Relaxed point defects in Sc7V9O24 (P1)

Each is one defect in a periodic cell, named by the atoms that it adds and removes. Nearby atoms may have rearranged, and its site needn't be the most stable one. Unless it was free, the lattice is the bulk crystal's, which may come from another functional.

One O vacancy (O47Sc14V18, net moment 38 μB), relaxed in r2SCAN+U:
79
Lattice="-5.4602 3.9245 -6.7849 5.4746 -3.9422 -6.8176 5.3342 -15.7299 -13.6337" pbc="T T T"
O 5.08 -13.95 -23.328
V 2.974 -10.749 -21.973
O 3.217 -12.706 -21.913
Sc 5.309 -12.808 -21.621
O 7.685 -15.94 -20.456
O 4.867 -14.253 -20.252
V 2.745 -13.854 -20.178
V 3.015 -8.141 -19.91
O 3.424 -12.545 -18.592
O 0.704 -11.241 -18.62
Sc 5.366 -13.248 -18.478
Sc -0.127 -9.296 -18.463
O 1.97 -8.919 -18.438
O 8.7 -17.024 -18.305
O 6.531 -15.012 -18.313
V 2.596 -10.847 -18.201
O 6.318 -12.033 -17.049
O 3.811 -9.843 -16.861
V 2.902 -8.049 -16.763
O 4.581 -14.136 -16.708
O 1.894 -6.283 -16.666
O 1.998 -11.802 -16.461
V 5.767 -10.15 -16.537
Sc 5.769 -13.103 -15.299
O 1.874 -8.937 -15.259
O 6.52 -15.077 -15.173
O 3.876 -7.177 -15.133
O -0.507 -6.73 -15.064
Sc 3.006 -10.689 -15.042
Sc 0.339 -2.851 -15.039
O 7.821 -12.808 -14.859
O 5.039 -11.199 -14.874
O 4.709 -13.695 -13.628
Sc 2.673 -7.85 -13.59
O 2.111 -5.803 -13.586
O -0.545 -4.212 -13.603
Sc -0.014 -0.049 -13.586
V 5.553 -9.99 -13.371
V 0.103 -6.024 -13.267
O 3.568 -9.714 -13.221
O 0.745 -1.913 -13.18
O 0.661 -7.944 -13.017
V 2.985 -11.136 -11.87
O 6.13 -8.749 -11.847
O 3.525 -7.303 -11.803
V 0.306 -3.271 -11.828
O 5.092 -11.201 -11.75
O 2.395 -3.317 -11.718
Sc 2.714 -5.328 -11.644
Sc -2.795 -1.444 -11.632
V 5.439 -6.908 -11.482
O 0.578 -5.26 -11.463
O -1.634 -3.183 -11.464
O -1.836 -0.222 -10.259
O 3.198 -9.983 -10.248
Sc 5.347 -9.842 -10.206
O 0.524 -2.132 -10.173
Sc 2.693 -1.978 -10.212
V 2.862 -8.022 -9.96
V 0.175 -0.154 -9.939
O 4.817 -7.894 -9.669
O 2.402 -6.101 -9.7
V -2.386 1.671 -9.739
O 4.667 -5.016 -8.497
Sc -2.36 -1.241 -8.457
O 2.384 -2.88 -8.409
V 0.315 -2.844 -8.273
O 0.543 -4.859 -8.239
O -0.348 -0.885 -8.063
O -3.159 0.603 -8.117
Sc 2.634 -4.907 -8.042
O 2.071 -6.424 -6.633
V 2.85 -2.128 -6.532
O 0.894 -2.406 -6.338
V 0.379 -0.311 -6.328
O 3.418 -4.069 -6.247
O -0.734 -1.001 -4.831
O 1.113 -1.984 -3.294
V 0.213 -0.186 -3.178

One Sc vacancy (O48Sc13V18, net moment 33 μB), relaxed in r2SCAN+U:
79
Lattice="-5.4602 3.9245 -6.7849 5.4746 -3.9422 -6.8176 5.3342 -15.7299 -13.6337" pbc="T T T"
O 5.027 -13.909 -23.313
O 3.246 -12.693 -21.882
V 3.017 -10.687 -21.843
Sc 5.335 -12.78 -21.632
O 7.702 -15.943 -20.423
O 4.773 -14.282 -20.263
O 3.626 -10.255 -19.91
V 3.042 -8.198 -19.923
O 3.331 -12.68 -18.668
O 0.683 -11.25 -18.587
Sc 5.332 -13.245 -18.474
Sc -0.134 -9.273 -18.45
O 1.93 -8.904 -18.429
O 6.515 -14.991 -18.322
V 2.62 -10.858 -18.264
O 8.66 -17.02 -18.24
O 6.288 -12.024 -17.071
O 3.811 -9.892 -16.892
V 2.902 -8.037 -16.804
O 1.837 -6.467 -16.847
O 4.569 -14.149 -16.693
O 2.034 -11.838 -16.494
V 5.75 -10.118 -16.544
Sc 5.772 -13.071 -15.293
O 1.897 -8.942 -15.285
O 4.038 -7.232 -15.174
O 6.558 -15.026 -15.119
Sc 3.004 -10.711 -15.071
O -0.379 -6.752 -15.123
Sc 0.392 -2.856 -15.076
O 7.795 -12.681 -14.885
O 5.035 -11.184 -14.87
Sc 2.681 -7.823 -13.675
O 4.691 -13.683 -13.61
O 1.889 -5.843 -13.593
O -0.45 -4.16 -13.645
V 5.572 -9.977 -13.372
V 0.149 -6.023 -13.355
O 3.545 -9.689 -13.233
O 0.888 -1.872 -13.211
O 0.647 -7.993 -13.04
V 2.976 -11.1 -11.869
O 3.507 -7.282 -11.871
V 0.325 -3.271 -11.882
O 5.034 -11.187 -11.78
O 6.145 -8.717 -11.843
O 2.407 -3.348 -11.788
Sc 2.679 -5.345 -11.677
V 5.416 -6.912 -11.49
O 0.518 -5.261 -11.511
O -1.591 -3.221 -11.507
Sc -2.774 -1.454 -11.536
O -1.764 -0.037 -10.361
O 3.204 -9.994 -10.158
Sc 5.375 -9.843 -10.224
O 0.531 -2.234 -10.177
Sc 2.663 -2.003 -10.213
V 2.848 -8.009 -9.97
V 0.119 -0.169 -9.936
O 4.804 -7.856 -9.703
O 2.401 -6.075 -9.74
V -2.333 1.657 -9.692
O 4.702 -5.023 -8.493
O 2.303 -2.888 -8.384
V 0.241 -2.751 -8.302
O 0.564 -4.867 -8.239
O -0.023 -0.871 -8.145
O -3.071 0.77 -8.115
Sc 2.626 -4.938 -8.015
Sc 5.438 -3.951 -6.795
O 2.083 -6.418 -6.591
V -2.561 1.799 -6.599
V 2.828 -2.143 -6.512
O 0.857 -2.402 -6.354
O 3.423 -4.073 -6.263
V 0.383 -0.328 -6.328
O -0.736 -1.002 -4.805
O 1.186 -1.989 -3.308
V 0.233 -0.178 -3.165

One V vacancy (O48Sc14V17, net moment 31 μB), relaxed in r2SCAN+U:
79
Lattice="-5.4602 3.9245 -6.7849 5.4746 -3.9422 -6.8176 5.3342 -15.7299 -13.6337" pbc="T T T"
V 5.53 -15.868 -23.604
O 5.098 -13.947 -23.351
O 3.219 -12.729 -21.858
V 3.011 -10.724 -21.892
Sc 5.351 -12.815 -21.638
O 7.683 -15.935 -20.427
O 4.742 -14.296 -20.213
O 3.59 -10.298 -19.924
V 3.036 -8.154 -19.889
O 3.268 -12.647 -18.678
O 1.962 -8.964 -18.707
O 0.783 -11.241 -18.637
Sc 5.315 -13.231 -18.451
Sc -0.115 -9.273 -18.463
O 8.703 -17.014 -18.29
O 6.515 -14.975 -18.303
V 2.704 -10.804 -18.292
O 3.875 -10.314 -17.101
O 6.321 -12.039 -17.049
Sc -0.08 -5.907 -16.981
O 4.546 -14.116 -16.685
V 5.781 -10.138 -16.556
O 1.875 -5.979 -16.617
O 1.974 -11.851 -16.473
Sc 5.796 -13.063 -15.275
O -0.416 -6.837 -15.182
O 6.534 -15.022 -15.129
Sc 2.985 -10.721 -15.075
O 1.856 -9.121 -15.08
Sc 0.351 -2.847 -15.071
O 7.85 -12.666 -14.856
O 5.055 -11.176 -14.882
O 4.065 -7.097 -14.876
O -0.489 -4.187 -13.668
O 4.693 -13.686 -13.617
Sc 2.635 -7.932 -13.619
O 2.04 -5.836 -13.603
Sc -0.021 -0.03 -13.579
V 5.544 -9.984 -13.372
V 0.081 -6.075 -13.329
O 3.592 -9.737 -13.18
O 0.889 -1.869 -13.23
O 0.606 -7.977 -12.995
O 6.103 -8.723 -11.905
V 0.289 -3.293 -11.899
V 2.992 -11.113 -11.845
O 3.489 -7.306 -11.812
O 2.398 -3.333 -11.763
O -1.557 -3.036 -11.804
O 5.103 -11.2 -11.735
Sc 2.679 -5.359 -11.66
Sc -2.813 -1.444 -11.579
V 5.401 -6.916 -11.492
O 0.546 -5.215 -11.437
O -1.789 -0.184 -10.252
O 3.189 -9.993 -10.169
Sc 2.649 -2.004 -10.217
O 0.488 -2.177 -10.147
V 2.861 -8.017 -9.95
O 4.805 -7.858 -9.696
O 2.389 -6.083 -9.703
V -2.363 1.681 -9.729
O 4.665 -5.012 -8.477
Sc -2.379 -1.269 -8.466
O 2.291 -2.882 -8.383
O 0.525 -4.838 -8.257
V 0.284 -2.743 -8.247
O -0.261 -0.871 -8.086
O -3.092 0.618 -8.053
Sc 2.602 -4.931 -8.011
O 2.046 -6.47 -6.632
V -2.588 1.812 -6.554
V 2.848 -2.124 -6.515
O 0.887 -2.369 -6.337
V 0.387 -0.291 -6.297
O 3.402 -4.052 -6.248
O -0.748 -0.997 -4.807
O 1.124 -1.976 -3.285
V 0.216 -0.177 -3.16
